Relaxed structures from a DFT study of (2,4-dimethylpentadienyl)(ethylcyclopentadienyl)ruthenium adsorbed on bare monoclinic WO3(001)

They can include metastable forms and reference structures, such as a clean host or a free molecule. Learned potentials proposed many of the starting structures, and made any amorphous part.

A slab (C14H20O96RuW32), relaxed in r2SCAN+rVV10 with the first 64 atoms held:
163
Lattice="10.4162 0 0 -0.0416 10.4161 0 0 0 40" pbc="T T F"
O 4.424 1.112 5
O 9.318 1.441 5.007
O 9.612 6.32 5
O 4.089 6.649 5.007
W 4.149 1.048 6.661
W 9.277 1.123 6.662
O 8.126 4.812 6.746
O 2.88 4.854 6.699
W 4.048 6.331 6.662
W 9.336 6.256 6.661
O 2.897 10.02 6.746
O 8.067 10.062 6.699
O 2.665 2.281 6.782
O 5.561 5.127 6.781
O 7.852 7.489 6.782
O 0.332 10.335 6.781
O 7.856 2.3 7.171
O 0.109 2.528 7.24
O 5.28 2.561 7.194
O 0.368 5.108 7.168
O 2.628 7.508 7.171
O 5.297 7.737 7.24
O 0.051 7.769 7.194
O 5.555 10.316 7.168
W 1.564 3.659 7.407
W 6.673 3.763 7.408
W 6.751 8.867 7.407
W 1.444 8.971 7.408
O 9.296 0.739 8.964
O 3.805 1.02 8.976
O 4.067 5.947 8.964
O 8.992 6.228 8.976
O 1.916 3.687 9.095
O 6.723 4.072 9.104
O 7.103 8.895 9.095
O 1.494 9.28 9.104
W 4.215 0.994 10.665
W 9.344 1.102 10.664
O 0.459 2.131 10.727
O 5.624 2.179 10.667
O 8.207 2.538 10.728
O 0.05 4.708 10.725
W 9.402 6.202 10.665
W 4.115 6.31 10.664
O 5.646 7.339 10.727
O 0.395 7.387 10.667
O 2.978 7.746 10.728
O 5.237 9.916 10.725
O 3.039 2.491 11.233
O 5.211 4.751 11.222
O 2.626 5.152 11.223
O 8.226 7.699 11.233
O -0.018 9.959 11.222
O 7.813 10.36 11.223
W 1.601 3.622 11.293
W 6.707 3.693 11.293
O 7.883 5.107 11.284
W 6.788 8.83 11.293
W 1.478 8.902 11.293
O 2.654 10.315 11.284
O 4.554 1.029 12.857
O 9.432 1.367 12.868
O 9.741 6.237 12.857
O 4.203 6.575 12.868
O 6.743 3.252 12.976
O 1.202 3.591 12.987
O 1.511 8.462 12.978
O 6.391 8.799 12.989
W 4.239 6.124 14.549
W 9.464 0.923 14.551
W 4.151 0.995 14.55
O 2.721 2.137 14.61
O 3.062 4.719 14.554
O 8.323 4.674 14.619
O 5.746 5.083 14.612
W 9.34 6.199 14.551
O 7.912 7.343 14.614
O 3.092 9.884 14.614
O 8.25 9.931 14.562
O 0.51 10.293 14.624
O 7.97 2.087 15.119
O 5.298 2.495 15.117
O 0.486 5.129 15.118
O 2.744 7.293 15.12
O 0.07 7.7 15.121
O 5.669 10.333 15.12
O 0.131 2.445 15.179
W 6.824 3.514 15.183
W 1.537 3.624 15.183
O 5.321 7.647 15.183
W 1.597 8.72 15.173
W 6.724 8.831 15.181
O 9.454 0.558 16.748
O 3.838 0.958 16.736
O 4.239 5.714 16.72
O 9.027 6.14 16.748
O 1.941 3.6 16.875
O 6.873 3.881 16.884
O 7.138 8.807 16.87
O 1.65 9.095 16.874
W 9.488 0.849 18.448
W 4.185 0.971 18.425
W 4.265 6.043 18.414
W 9.368 6.171 18.439
O 5.645 2.106 18.629
O 0.418 7.309 18.601
O 5.659 7.269 18.642
O 3.1 7.53 18.602
O 0.47 2.072 18.693
O 8.316 2.325 18.681
O 0.167 4.738 18.702
O 5.36 9.951 18.651
O 3.092 2.349 19.076
O 5.395 4.714 19.081
O 2.823 5.023 19.092
O 8.065 4.977 19.142
O 8.277 7.554 19.076
W 1.684 8.691 19.123
O 0.18 9.913 19.057
O 2.849 10.185 19.117
O 8.014 10.215 19.102
W 6.892 3.491 19.187
W 1.594 3.565 19.194
W 6.769 8.767 19.166
O 1.687 8.367 20.79
O 6.467 8.721 20.831
O 6.874 3.191 20.854
O 1.346 3.528 20.87
H 9.663 9.057 21.138
H 10.349 0.867 21.203
H 8.701 1.579 21.288
H 10.369 6.859 21.365
H 2.097 0.387 21.637
H 8.761 6.093 21.56
C 9.526 1.145 21.865
H 3.197 1.745 21.877
C 9.579 6.609 22.077
C 9.161 9.086 22.099
H 3.695 0.104 22.32
C 2.854 0.801 22.303
H 9.886 1.941 22.518
C 8.968 10.387 22.651
H 9.987 5.905 22.803
C 9.026 7.833 22.758
H 2.413 8.53 23.08
C 2.292 1.029 23.699
H 1.512 1.796 23.666
C 8.507 0.177 23.964
C 1.914 8.859 23.977
C 8.525 7.739 24.086
Ru 10.131 9.192 24.071
H 3.079 1.441 24.343
H 7.589 10.08 24.331
H 8.615 1.186 24.351
H 7.615 8.237 24.387
C 1.717 10.218 24.369
H 8.68 6.782 24.578
H 1.317 6.933 24.948
C 1.323 8.013 24.963
C 0.964 10.195 25.586
C 0.741 8.842 25.974
H 0.675 0.651 26.13
H 0.231 8.509 26.865

A slab (C14H20O96RuW32), relaxed in r2SCAN+rVV10 with the first 64 atoms held:
163
Lattice="10.4162 0 0 -0.0416 10.4161 0 0 0 40" pbc="T T F"
O 4.424 1.112 5
O 9.318 1.441 5.007
O 9.612 6.32 5
O 4.089 6.649 5.007
W 4.149 1.048 6.661
W 9.277 1.123 6.662
O 8.126 4.812 6.746
O 2.88 4.854 6.699
W 4.048 6.331 6.662
W 9.336 6.256 6.661
O 2.897 10.02 6.746
O 8.067 10.062 6.699
O 2.665 2.281 6.782
O 5.561 5.127 6.781
O 7.852 7.489 6.782
O 0.332 10.335 6.781
O 7.856 2.3 7.171
O 0.109 2.528 7.24
O 5.28 2.561 7.194
O 0.368 5.108 7.168
O 2.628 7.508 7.171
O 5.297 7.737 7.24
O 0.051 7.769 7.194
O 5.555 10.316 7.168
W 1.564 3.659 7.407
W 6.673 3.763 7.408
W 6.751 8.867 7.407
W 1.444 8.971 7.408
O 9.296 0.739 8.964
O 3.805 1.02 8.976
O 4.067 5.947 8.964
O 8.992 6.228 8.976
O 1.916 3.687 9.095
O 6.723 4.072 9.104
O 7.103 8.895 9.095
O 1.494 9.28 9.104
W 4.215 0.994 10.665
W 9.344 1.102 10.664
O 0.459 2.131 10.727
O 5.624 2.179 10.667
O 8.207 2.538 10.728
O 0.05 4.708 10.725
W 9.402 6.202 10.665
W 4.115 6.31 10.664
O 5.646 7.339 10.727
O 0.395 7.387 10.667
O 2.978 7.746 10.728
O 5.237 9.916 10.725
O 3.039 2.491 11.233
O 5.211 4.751 11.222
O 2.626 5.152 11.223
O 8.226 7.699 11.233
O -0.018 9.959 11.222
O 7.813 10.36 11.223
W 1.601 3.622 11.293
W 6.707 3.693 11.293
O 7.883 5.107 11.284
W 6.788 8.83 11.293
W 1.478 8.902 11.293
O 2.654 10.315 11.284
O 4.554 1.029 12.857
O 9.432 1.367 12.868
O 9.741 6.237 12.857
O 4.203 6.575 12.868
O 6.741 3.255 12.977
O 1.202 3.594 12.988
O 1.511 8.465 12.979
O 6.389 8.802 12.988
W 4.237 6.127 14.549
W 9.462 0.923 14.552
W 4.151 0.997 14.551
O 2.721 2.137 14.607
O 3.062 4.72 14.554
O 8.322 4.677 14.622
O 5.744 5.085 14.621
W 9.337 6.204 14.55
O 7.908 7.345 14.604
O 3.092 9.886 14.621
O 8.25 9.93 14.562
O 0.51 10.294 14.631
O 7.969 2.089 15.112
O 5.296 2.496 15.117
O 0.484 5.13 15.122
O 2.741 7.293 15.114
O 0.068 7.702 15.12
O 5.671 10.336 15.123
O 0.132 2.447 15.178
W 6.823 3.517 15.186
W 1.535 3.627 15.179
O 5.317 7.652 15.179
W 1.596 8.722 15.178
W 6.722 8.832 15.179
O 9.442 0.569 16.742
O 3.841 0.961 16.741
O 4.233 5.736 16.726
O 9.011 6.157 16.744
O 1.95 3.602 16.87
O 6.876 3.873 16.888
O 7.137 8.796 16.869
O 1.654 9.082 16.88
W 9.487 0.85 18.444
W 4.185 0.967 18.431
W 4.268 6.049 18.422
W 9.363 6.171 18.433
O 5.648 2.098 18.649
O 0.415 7.305 18.614
O 3.099 7.53 18.649
O 5.353 9.942 18.649
O 0.479 2.071 18.659
O 8.322 2.328 18.707
O 0.163 4.737 18.665
O 5.662 7.27 18.657
O 0.176 9.912 19.04
O 3.092 2.35 19.074
O 5.394 4.713 19.077
O 2.821 5.021 19.084
O 8.068 4.98 19.15
O 8.281 7.555 19.095
W 1.673 8.691 19.148
O 2.843 10.184 19.126
O 8.004 10.216 19.07
W 6.894 3.489 19.202
W 1.593 3.569 19.162
W 6.775 8.771 19.166
O 1.322 3.524 20.838
O 1.65 8.389 20.82
O 6.489 8.751 20.836
O 6.862 3.209 20.87
H 0.106 1.42 21.021
H 9.899 9.209 21.367
C 9.818 0.999 21.726
H 2.751 1.7 21.688
H 3.021 10.365 21.728
H 8.309 7.343 21.889
C 9.507 10.028 21.946
C 3.11 0.874 22.302
H 4.158 1.08 22.545
C 9.099 1.749 22.706
H 9.098 2.823 22.806
C 8.569 7.384 22.948
H 9.656 7.341 23.032
C 8.61 9.913 23.05
H 8.153 6.497 23.426
H 6.93 8.694 23.405
C 8.398 0.824 23.527
H 1.73 2.825 23.486
H 2.469 9.078 23.533
C 2.316 0.782 23.577
C 8.009 8.651 23.584
Ru 0.158 0.451 23.711
C 1.687 1.94 24.113
C 2.045 9.895 24.11
H 7.764 1.08 24.362
H 1.135 7.469 24.41
H 8.135 8.624 24.672
C 1.107 9.516 25.116
H 1.667 2.146 25.173
C 0.837 8.046 25.285
H 10.197 7.862 25.486
C 0.37 0.05 25.834
H 1.399 7.673 26.147
H 0.804 0.929 26.288
H 9.91 10.056 26.396

A slab (C14H20O96RuW32), relaxed in r2SCAN+rVV10 with the first 64 atoms held:
163
Lattice="10.4162 0 0 -0.0416 10.4161 0 0 0 40" pbc="T T F"
O 4.424 1.112 5
O 9.318 1.441 5.007
O 9.612 6.32 5
O 4.089 6.649 5.007
W 4.149 1.048 6.661
W 9.277 1.123 6.662
O 8.126 4.812 6.746
O 2.88 4.854 6.699
W 4.048 6.331 6.662
W 9.336 6.256 6.661
O 2.897 10.02 6.746
O 8.067 10.062 6.699
O 2.665 2.281 6.782
O 5.561 5.127 6.781
O 7.852 7.489 6.782
O 0.332 10.335 6.781
O 7.856 2.3 7.171
O 0.109 2.528 7.24
O 5.28 2.561 7.194
O 0.368 5.108 7.168
O 2.628 7.508 7.171
O 5.297 7.737 7.24
O 0.051 7.769 7.194
O 5.555 10.316 7.168
W 1.564 3.659 7.407
W 6.673 3.763 7.408
W 6.751 8.867 7.407
W 1.444 8.971 7.408
O 9.296 0.739 8.964
O 3.805 1.02 8.976
O 4.067 5.947 8.964
O 8.992 6.228 8.976
O 1.916 3.687 9.095
O 6.723 4.072 9.104
O 7.103 8.895 9.095
O 1.494 9.28 9.104
W 4.215 0.994 10.665
W 9.344 1.102 10.664
O 0.459 2.131 10.727
O 5.624 2.179 10.667
O 8.207 2.538 10.728
O 0.05 4.708 10.725
W 9.402 6.202 10.665
W 4.115 6.31 10.664
O 5.646 7.339 10.727
O 0.395 7.387 10.667
O 2.978 7.746 10.728
O 5.237 9.916 10.725
O 3.039 2.491 11.233
O 5.211 4.751 11.222
O 2.626 5.152 11.223
O 8.226 7.699 11.233
O -0.018 9.959 11.222
O 7.813 10.36 11.223
W 1.601 3.622 11.293
W 6.707 3.693 11.293
O 7.883 5.107 11.284
W 6.788 8.83 11.293
W 1.478 8.902 11.293
O 2.654 10.315 11.284
O 4.554 1.029 12.857
O 9.432 1.367 12.868
O 9.741 6.237 12.857
O 4.203 6.575 12.868
O 6.74 3.254 12.979
O 1.207 3.59 12.989
O 1.511 8.463 12.977
O 6.394 8.798 12.989
W 9.468 0.921 14.55
W 4.155 0.988 14.552
O 2.726 2.134 14.62
O 3.068 4.721 14.569
O 8.324 4.674 14.613
O 5.743 5.088 14.622
W 4.236 6.133 14.552
W 9.343 6.199 14.551
O 7.912 7.341 14.621
O 3.095 9.882 14.617
O 8.255 9.928 14.56
O 0.517 10.296 14.621
O 7.97 2.087 15.118
O 5.298 2.495 15.122
O 0.491 5.128 15.112
O 2.741 7.297 15.114
O 0.068 7.704 15.116
O 5.679 10.338 15.112
O 0.13 2.445 15.178
W 6.823 3.514 15.172
W 1.54 3.621 15.183
O 5.321 7.656 15.179
W 1.593 8.723 15.184
W 6.729 8.832 15.184
O 9.466 0.533 16.734
O 3.852 0.921 16.743
O 4.227 5.779 16.741
O 9.054 6.145 16.741
O 1.935 3.594 16.877
O 6.878 3.896 16.873
O 7.134 8.816 16.877
O 1.644 9.083 16.885
W 9.487 0.849 18.431
W 4.191 0.954 18.434
W 4.256 6.071 18.441
W 9.386 6.169 18.433
O 5.654 2.101 18.587
O 8.329 2.337 18.621
O 0.433 7.3 18.643
O 0.473 2.057 18.697
O 0.166 4.727 18.7
O 5.671 7.275 18.678
O 3.096 7.542 18.692
O 5.36 9.941 18.703
O 3.102 2.348 19.061
W 6.894 3.503 19.117
O 5.392 4.711 19.059
O 2.818 5.011 19.073
O 8.066 4.995 19.123
O 8.299 7.565 19.064
O 0.157 9.915 19.081
O 2.83 10.191 19.125
O 8.007 10.243 19.116
W 1.603 3.553 19.189
W 1.657 8.707 19.194
W 6.794 8.764 19.188
O 6.887 3.186 20.784
O 1.367 3.517 20.867
O 1.654 8.422 20.863
O 6.536 8.709 20.861
H 4.77 1.507 21.109
H 3.524 6.224 21.235
H 4.653 3.967 21.488
H 4.048 10.312 21.494
H 6.906 0.974 21.628
H 5.274 6.364 21.583
C 4.343 0.881 21.9
H 8.925 2.024 21.989
C 4.308 6.036 21.976
H 3.415 1.349 22.233
C 4.336 4.55 22.356
H 3.329 4.214 22.613
H 9.71 0.58 22.66
C 6.705 0.805 22.68
H 7.289 4.667 22.677
H 4.076 6.668 22.836
C 9.102 1.458 22.905
C 5.328 0.718 23.026
C 7.814 1.014 23.545
C 5.252 4.301 23.511
C 6.672 4.44 23.533
H 9.686 2.077 23.587
Ru 6.212 2.353 24.187
C 4.875 0.653 24.372
H 3.81 0.81 24.518
C 4.85 3.964 24.841
C 7.131 4.218 24.863
C 7.678 0.965 24.961
H 5.273 10.39 25.09
H 3.832 3.778 25.151
H 8.159 4.263 25.193
H 7.152 0.157 25.451
H 8.52 1.346 25.531
C 5.998 3.931 25.689
H 6.007 3.743 26.751

A slab (C14H20O96RuW32), relaxed in r2SCAN+rVV10 with the first 64 atoms held:
163
Lattice="10.4162 0 0 -0.0416 10.4161 0 0 0 40" pbc="T T F"
O 4.424 1.112 5
O 9.318 1.441 5.007
O 9.612 6.32 5
O 4.089 6.649 5.007
W 4.149 1.048 6.661
W 9.277 1.123 6.662
O 8.126 4.812 6.746
O 2.88 4.854 6.699
W 4.048 6.331 6.662
W 9.336 6.256 6.661
O 2.897 10.02 6.746
O 8.067 10.062 6.699
O 2.665 2.281 6.782
O 5.561 5.127 6.781
O 7.852 7.489 6.782
O 0.332 10.335 6.781
O 7.856 2.3 7.171
O 0.109 2.528 7.24
O 5.28 2.561 7.194
O 0.368 5.108 7.168
O 2.628 7.508 7.171
O 5.297 7.737 7.24
O 0.051 7.769 7.194
O 5.555 10.316 7.168
W 1.564 3.659 7.407
W 6.673 3.763 7.408
W 6.751 8.867 7.407
W 1.444 8.971 7.408
O 9.296 0.739 8.964
O 3.805 1.02 8.976
O 4.067 5.947 8.964
O 8.992 6.228 8.976
O 1.916 3.687 9.095
O 6.723 4.072 9.104
O 7.103 8.895 9.095
O 1.494 9.28 9.104
W 4.215 0.994 10.665
W 9.344 1.102 10.664
O 0.459 2.131 10.727
O 5.624 2.179 10.667
O 8.207 2.538 10.728
O 0.05 4.708 10.725
W 9.402 6.202 10.665
W 4.115 6.31 10.664
O 5.646 7.339 10.727
O 0.395 7.387 10.667
O 2.978 7.746 10.728
O 5.237 9.916 10.725
O 3.039 2.491 11.233
O 5.211 4.751 11.222
O 2.626 5.152 11.223
O 8.226 7.699 11.233
O -0.018 9.959 11.222
O 7.813 10.36 11.223
W 1.601 3.622 11.293
W 6.707 3.693 11.293
O 7.883 5.107 11.284
W 6.788 8.83 11.293
W 1.478 8.902 11.293
O 2.654 10.315 11.284
O 4.554 1.029 12.857
O 9.432 1.367 12.868
O 9.741 6.237 12.857
O 4.203 6.575 12.868
O 6.744 3.254 12.977
O 1.203 3.59 12.988
O 1.511 8.462 12.977
O 6.393 8.796 12.989
W 4.153 0.991 14.55
W 4.238 6.126 14.55
W 9.466 0.92 14.55
O 2.723 2.135 14.611
O 3.066 4.718 14.554
O 8.327 4.676 14.627
O 5.747 5.085 14.616
W 9.346 6.199 14.553
O 7.915 7.34 14.624
O 3.093 9.881 14.61
O 8.253 9.928 14.557
O 0.514 10.294 14.621
O 7.972 2.086 15.118
O 5.298 2.493 15.114
O 0.493 5.129 15.11
O 2.744 7.295 15.121
O 0.072 7.703 15.12
O 5.674 10.333 15.114
O 0.134 2.445 15.183
W 6.825 3.513 15.18
W 1.54 3.622 15.181
O 5.322 7.649 15.184
W 1.598 8.723 15.178
W 6.726 8.829 15.18
O 9.459 0.541 16.738
O 3.84 0.938 16.724
O 4.23 5.729 16.725
O 9.067 6.141 16.765
O 1.946 3.608 16.875
O 6.869 3.875 16.88
O 7.141 8.813 16.87
O 1.648 9.099 16.879
W 9.494 0.855 18.434
W 4.193 0.958 18.412
W 4.265 6.059 18.419
W 9.378 6.167 18.462
O 5.658 2.092 18.606
O 0.429 7.319 18.63
O 5.668 7.266 18.644
O 3.102 7.541 18.621
O 5.364 9.94 18.647
O 0.483 2.07 18.664
O 8.329 2.325 18.672
O 0.175 4.733 18.721
O 3.115 2.356 19.047
O 5.386 4.708 19.077
O 2.822 5.031 19.106
O 8.05 4.974 19.108
O 8.281 7.561 19.063
W 1.677 8.705 19.15
O 0.18 9.931 19.089
O 2.852 10.197 19.121
O 8.019 10.223 19.105
W 6.882 3.489 19.169
W 1.616 3.558 19.176
W 6.785 8.769 19.163
O 6.871 3.18 20.835
O 1.715 8.386 20.817
O 6.491 8.716 20.83
O 1.373 3.487 20.855
H 0.37 6.498 21.105
H 9.295 9.173 21.207
H 9.53 4.147 21.547
C 9.857 6.36 21.64
C 9.213 5.112 21.909
H 2.553 5.191 22.212
C 9.141 7.4 22.324
C 9.425 8.868 22.252
H 0.065 9.038 22.469
C 8.091 5.364 22.748
H 2.724 6.881 22.727
H 7.495 9.645 22.858
C 8.059 6.768 23.011
H 8.87 0.363 23.055
H 7.386 4.624 23.092
C 2.713 5.846 23.069
C 8.543 9.73 23.144
H 1.232 3.65 23.388
H 3.699 5.605 23.481
H 7.321 7.278 23.611
Ru 9.95 5.916 23.805
C 1.662 5.601 24.119
C 1 4.347 24.185
H 8.638 9.447 24.193
H 1.758 7.652 24.699
C 1.251 6.715 24.914
H 0.741 3.885 25.127
H 0.099 8.986 25.563
C 0.082 6.823 25.723
C 9.613 5.731 25.943
H 9.967 4.753 26.237
C 10.121 8.197 26.204
H 9.037 8.302 26.267
H 8.649 5.989 26.37
H 0.103 8.349 27.212

A slab (C14H20O96RuW32), relaxed in r2SCAN+rVV10 with the first 64 atoms held:
163
Lattice="10.4162 0 0 -0.0416 10.4161 0 0 0 40" pbc="T T F"
O 4.424 1.112 5
O 9.318 1.441 5.007
O 9.612 6.32 5
O 4.089 6.649 5.007
W 4.149 1.048 6.661
W 9.277 1.123 6.662
O 8.126 4.812 6.746
O 2.88 4.854 6.699
W 4.048 6.331 6.662
W 9.336 6.256 6.661
O 2.897 10.02 6.746
O 8.067 10.062 6.699
O 2.665 2.281 6.782
O 5.561 5.127 6.781
O 7.852 7.489 6.782
O 0.332 10.335 6.781
O 7.856 2.3 7.171
O 0.109 2.528 7.24
O 5.28 2.561 7.194
O 0.368 5.108 7.168
O 2.628 7.508 7.171
O 5.297 7.737 7.24
O 0.051 7.769 7.194
O 5.555 10.316 7.168
W 1.564 3.659 7.407
W 6.673 3.763 7.408
W 6.751 8.867 7.407
W 1.444 8.971 7.408
O 9.296 0.739 8.964
O 3.805 1.02 8.976
O 4.067 5.947 8.964
O 8.992 6.228 8.976
O 1.916 3.687 9.095
O 6.723 4.072 9.104
O 7.103 8.895 9.095
O 1.494 9.28 9.104
W 4.215 0.994 10.665
W 9.344 1.102 10.664
O 0.459 2.131 10.727
O 5.624 2.179 10.667
O 8.207 2.538 10.728
O 0.05 4.708 10.725
W 9.402 6.202 10.665
W 4.115 6.31 10.664
O 5.646 7.339 10.727
O 0.395 7.387 10.667
O 2.978 7.746 10.728
O 5.237 9.916 10.725
O 3.039 2.491 11.233
O 5.211 4.751 11.222
O 2.626 5.152 11.223
O 8.226 7.699 11.233
O -0.018 9.959 11.222
O 7.813 10.36 11.223
W 1.601 3.622 11.293
W 6.707 3.693 11.293
O 7.883 5.107 11.284
W 6.788 8.83 11.293
W 1.478 8.902 11.293
O 2.654 10.315 11.284
O 4.554 1.029 12.857
O 9.432 1.367 12.868
O 9.741 6.237 12.857
O 4.203 6.575 12.868
O 6.737 3.257 12.979
O 1.201 3.586 12.987
O 1.509 8.469 12.978
O 6.388 8.797 12.989
O 3.06 4.717 14.543
O 8.25 9.929 14.549
W 9.457 0.923 14.551
W 4.154 0.991 14.552
O 2.723 2.133 14.614
O 8.32 4.674 14.615
O 5.738 5.087 14.633
W 4.225 6.127 14.55
W 9.341 6.197 14.55
O 7.91 7.341 14.611
O 3.091 9.886 14.627
O 0.51 10.297 14.637
O 7.966 2.089 15.112
O 5.296 2.494 15.124
O 0.49 5.127 15.111
O 2.738 7.299 15.107
O 0.066 7.703 15.116
O 5.674 10.334 15.113
O 0.129 2.444 15.185
W 6.819 3.519 15.182
W 1.537 3.618 15.181
O 5.32 7.649 15.189
W 1.588 8.726 15.187
W 6.723 8.827 15.173
O 9.432 0.549 16.743
O 4.181 5.743 16.721
O 9.049 6.14 16.73
O 3.849 0.941 16.755
O 1.953 3.596 16.87
O 6.881 3.88 16.886
O 7.152 8.82 16.862
O 1.639 9.074 16.891
W 9.48 0.859 18.44
W 4.189 0.952 18.446
W 4.246 6.075 18.413
W 9.388 6.154 18.421
O 5.645 2.117 18.622
O 5.669 7.271 18.569
O 0.469 2.062 18.665
O 8.313 2.326 18.705
O 0.175 4.722 18.659
O 0.429 7.297 18.655
O 3.094 7.538 18.7
O 5.364 9.942 18.665
O 8.299 7.554 19.033
O 3.093 2.342 19.087
O 5.39 4.737 19.068
O 2.822 5.012 19.096
O 8.074 4.986 19.127
W 6.794 8.75 19.13
O 0.156 9.922 19.09
O 2.832 10.183 19.127
O 8.008 10.223 19.125
W 6.874 3.514 19.164
W 1.61 3.555 19.183
W 1.646 8.707 19.2
O 6.843 3.243 20.841
O 6.504 8.607 20.794
H 5.288 1.26 20.93
O 1.32 3.522 20.852
O 1.644 8.425 20.871
H 8.918 9.272 21.444
H 4.512 10.05 21.37
H 8.235 1.409 21.628
C 4.891 0.604 21.703
H 4.802 3.232 22.09
H 3.092 2.956 22.411
H 9.373 7.039 22.438
H 4.631 8.643 22.527
C 9.091 9.175 22.518
C 8.099 1.132 22.663
H 10.165 9.355 22.658
C 4.33 1.274 22.822
C 4.104 2.758 22.78
H 7.708 7.536 22.775
C 8.755 7.762 22.973
C 8.363 10.27 23.224
Ru 6.196 0.282 23.415
H 7.279 3.01 23.539
C 5.057 8.804 23.505
C 7.591 1.986 23.68
H 4.207 3.219 23.764
H 5.547 7.93 23.922
H 8.947 7.626 24.04
C 4.124 0.607 24.067
C 4.503 9.711 24.439
C 7.975 10.329 24.603
H 3.819 1.25 24.888
C 7.528 1.227 24.885
H 8.066 9.523 25.316
H 7.187 1.584 25.845
C 4.504 9.376 25.907
H 5.321 8.693 26.141
H 3.57 8.87 26.169
H 4.597 10.264 26.534

A slab (C14H20O96RuW32), relaxed in r2SCAN+rVV10 with the first 64 atoms held:
163
Lattice="10.4162 0 0 -0.0416 10.4161 0 0 0 40" pbc="T T F"
O 4.424 1.112 5
O 9.318 1.441 5.007
O 9.612 6.32 5
O 4.089 6.649 5.007
W 4.149 1.048 6.661
W 9.277 1.123 6.662
O 8.126 4.812 6.746
O 2.88 4.854 6.699
W 4.048 6.331 6.662
W 9.336 6.256 6.661
O 2.897 10.02 6.746
O 8.067 10.062 6.699
O 2.665 2.281 6.782
O 5.561 5.127 6.781
O 7.852 7.489 6.782
O 0.332 10.335 6.781
O 7.856 2.3 7.171
O 0.109 2.528 7.24
O 5.28 2.561 7.194
O 0.368 5.108 7.168
O 2.628 7.508 7.171
O 5.297 7.737 7.24
O 0.051 7.769 7.194
O 5.555 10.316 7.168
W 1.564 3.659 7.407
W 6.673 3.763 7.408
W 6.751 8.867 7.407
W 1.444 8.971 7.408
O 9.296 0.739 8.964
O 3.805 1.02 8.976
O 4.067 5.947 8.964
O 8.992 6.228 8.976
O 1.916 3.687 9.095
O 6.723 4.072 9.104
O 7.103 8.895 9.095
O 1.494 9.28 9.104
W 4.215 0.994 10.665
W 9.344 1.102 10.664
O 0.459 2.131 10.727
O 5.624 2.179 10.667
O 8.207 2.538 10.728
O 0.05 4.708 10.725
W 9.402 6.202 10.665
W 4.115 6.31 10.664
O 5.646 7.339 10.727
O 0.395 7.387 10.667
O 2.978 7.746 10.728
O 5.237 9.916 10.725
O 3.039 2.491 11.233
O 5.211 4.751 11.222
O 2.626 5.152 11.223
O 8.226 7.699 11.233
O -0.018 9.959 11.222
O 7.813 10.36 11.223
W 1.601 3.622 11.293
W 6.707 3.693 11.293
O 7.883 5.107 11.284
W 6.788 8.83 11.293
W 1.478 8.902 11.293
O 2.654 10.315 11.284
O 4.554 1.029 12.857
O 9.432 1.367 12.868
O 9.741 6.237 12.857
O 4.203 6.575 12.868
O 6.742 3.252 12.976
O 1.203 3.592 12.988
O 1.511 8.463 12.978
O 6.391 8.799 12.989
W 4.239 6.126 14.55
W 9.464 0.923 14.552
W 4.151 0.994 14.551
O 2.722 2.137 14.611
O 3.063 4.721 14.556
O 8.322 4.673 14.616
O 5.746 5.085 14.612
W 9.339 6.198 14.551
O 7.912 7.344 14.613
O 3.091 9.884 14.615
O 8.25 9.931 14.561
O 0.511 10.293 14.624
O 7.97 2.088 15.119
O 5.298 2.495 15.118
O 0.487 5.129 15.118
O 2.744 7.295 15.119
O 0.07 7.701 15.121
O 5.671 10.334 15.118
O 0.132 2.446 15.179
W 6.823 3.515 15.184
W 1.538 3.624 15.184
O 5.322 7.649 15.183
W 1.595 8.72 15.175
W 6.725 8.832 15.182
O 9.454 0.558 16.742
O 3.842 0.952 16.735
O 4.241 5.724 16.722
O 9.024 6.138 16.743
O 1.944 3.6 16.876
O 6.872 3.884 16.884
O 7.139 8.809 16.872
O 1.647 9.093 16.877
W 9.484 0.858 18.441
W 4.185 0.965 18.425
W 4.263 6.053 18.416
W 9.367 6.164 18.434
O 5.64 2.114 18.631
O 0.413 7.313 18.607
O 5.657 7.28 18.65
O 3.093 7.53 18.614
O 0.468 2.077 18.69
O 8.31 2.327 18.671
O 0.174 4.744 18.695
O 5.368 9.958 18.662
O 3.09 2.345 19.078
O 5.401 4.726 19.09
O 2.83 5.019 19.092
O 8.072 4.977 19.145
O 8.28 7.553 19.078
W 1.67 8.694 19.127
O 0.18 9.923 19.062
O 2.85 10.181 19.115
O 8.021 10.217 19.108
W 6.882 3.495 19.186
W 1.6 3.564 19.192
W 6.777 8.767 19.172
O 1.67 8.381 20.8
O 6.487 8.722 20.841
O 6.878 3.188 20.854
O 1.348 3.532 20.87
H 10.396 0.927 21.181
H 8.761 1.669 21.238
H 9.661 9.141 21.176
H 10.32 6.939 21.459
H 2.157 0.424 21.596
H 8.678 6.248 21.605
C 9.578 1.242 21.832
H 3.241 1.795 21.822
C 9.503 6.722 22.149
C 9.153 9.204 22.133
H 3.744 0.17 22.316
C 2.898 0.86 22.266
H 9.946 2.054 22.459
C 9.032 0.106 22.649
C 8.98 7.967 22.812
H 9.854 6.001 22.888
H 2.362 8.624 23.021
C 2.31 1.119 23.645
H 1.523 1.877 23.577
C 1.908 8.958 23.941
C 8.544 0.365 23.955
C 8.478 7.908 24.139
Ru 10.119 9.327 24.12
H 8.675 1.381 24.313
H 3.079 1.556 24.294
C 1.738 10.318 24.336
H 7.623 10.291 24.347
H 7.591 8.45 24.433
H 8.597 6.955 24.646
H 1.327 7.039 24.928
C 1.347 8.118 24.947
C 1.028 10.304 25.581
C 0.811 8.951 25.977
H 0.779 0.764 26.143
H 0.329 8.619 26.883
